Relaxed structures from a DFT study of a single Cu adatom on Co(0001) with Cr in a quarter of its top layer

They can include metastable forms and reference structures, such as a clean host or a free molecule. Learned potentials proposed many of the starting structures, and made any amorphous part.

A clean slab (Co60Cr4, net moment 93.1 μB), relaxed in r2SCAN+rVV10 with the first 32 atoms held:
64
Lattice="9.8556 0 0 4.9278 8.5352 0 0 0 21.5" pbc="T T F"
Co 0 0 2
Co 2.464 0 2
Co 4.928 0 2
Co 7.392 0 2
Co 1.232 2.134 2
Co 3.696 2.134 2
Co 6.16 2.134 2
Co 8.624 2.134 2
Co 2.464 4.268 2
Co 4.928 4.268 2
Co 7.392 4.268 2
Co 9.856 4.268 2
Co 3.696 6.401 2
Co 6.16 6.401 2
Co 8.624 6.401 2
Co 11.088 6.401 2
Co 2.464 1.423 4.003
Co 4.928 1.423 4.003
Co 7.392 1.423 4.003
Co 9.856 1.423 4.003
Co 3.696 3.556 4.003
Co 6.16 3.556 4.003
Co 8.624 3.556 4.003
Co 11.088 3.556 4.003
Co 4.928 5.69 4.003
Co 7.392 5.69 4.003
Co 9.856 5.69 4.003
Co 12.319 5.69 4.003
Co 6.16 7.824 4.003
Co 8.624 7.824 4.003
Co 11.088 7.824 4.003
Co 13.551 7.824 4.003
Co 0 0 6.029
Co 4.928 0 6.029
Co 2.464 4.268 6.029
Co 7.392 4.268 6.029
Co 2.464 0.006 6.065
Co 7.392 0.006 6.065
Co 1.237 2.131 6.065
Co 3.69 2.131 6.065
Co 6.165 2.131 6.065
Co 8.618 2.131 6.065
Co 4.928 4.274 6.065
Co 9.856 4.274 6.065
Co 3.701 6.398 6.065
Co 6.154 6.398 6.065
Co 8.629 6.398 6.065
Co 11.082 6.398 6.065
Co 4.928 1.419 7.971
Co 9.856 1.419 7.971
Co 3.693 3.558 7.971
Co 6.163 3.558 7.971
Co 8.62 3.558 7.971
Co 11.091 3.558 7.971
Co 7.392 5.686 7.971
Co 12.32 5.686 7.971
Co 6.157 7.826 7.971
Co 8.627 7.826 7.971
Co 11.084 7.826 7.971
Co 13.555 7.826 7.971
Cr 2.464 1.423 8.377
Cr 7.392 1.423 8.377
Cr 4.928 5.69 8.377
Cr 9.856 5.69 8.377

A clean slab (Co60Cr4, net moment 87.3 μB), relaxed in RPBE with the first 32 atoms held:
64
Lattice="10.0624 0 0 5.0312 8.7143 0 0 0 21.9511" pbc="T T F"
Co 0 0 2.042
Co 2.516 0 2.042
Co 5.031 0 2.042
Co 7.547 0 2.042
Co 1.258 2.179 2.042
Co 3.773 2.179 2.042
Co 6.289 2.179 2.042
Co 8.805 2.179 2.042
Co 2.516 4.357 2.042
Co 5.031 4.357 2.042
Co 7.547 4.357 2.042
Co 10.062 4.357 2.042
Co 3.773 6.536 2.042
Co 6.289 6.536 2.042
Co 8.805 6.536 2.042
Co 11.32 6.536 2.042
Co 2.516 1.452 4.087
Co 5.031 1.452 4.087
Co 7.547 1.452 4.087
Co 10.062 1.452 4.087
Co 3.773 3.631 4.087
Co 6.289 3.631 4.087
Co 8.805 3.631 4.087
Co 11.32 3.631 4.087
Co 5.031 5.809 4.087
Co 7.547 5.809 4.087
Co 10.062 5.809 4.087
Co 12.578 5.809 4.087
Co 6.289 7.988 4.087
Co 8.805 7.988 4.087
Co 11.32 7.988 4.087
Co 13.836 7.988 4.087
Co 0 0 6.156
Co 2.516 0.001 6.155
Co 5.031 0 6.156
Co 7.547 0.001 6.155
Co 1.258 2.178 6.155
Co 3.773 2.178 6.155
Co 6.29 2.178 6.155
Co 8.804 2.178 6.155
Co 2.516 4.357 6.156
Co 5.031 4.358 6.155
Co 7.547 4.357 6.156
Co 10.062 4.358 6.155
Co 3.774 6.535 6.155
Co 6.288 6.535 6.155
Co 8.805 6.535 6.155
Co 11.32 6.535 6.155
Co 5.031 1.448 8.108
Co 10.062 1.448 8.108
Co 3.77 3.633 8.108
Co 6.293 3.633 8.108
Co 8.801 3.633 8.108
Co 11.324 3.633 8.108
Co 7.547 5.805 8.108
Co 12.578 5.805 8.108
Co 6.285 7.99 8.108
Co 8.808 7.99 8.108
Co 11.316 7.99 8.108
Co 13.839 7.99 8.108
Cr 2.516 1.452 8.29
Cr 7.547 1.452 8.29
Cr 5.031 5.809 8.29
Cr 10.062 5.809 8.29
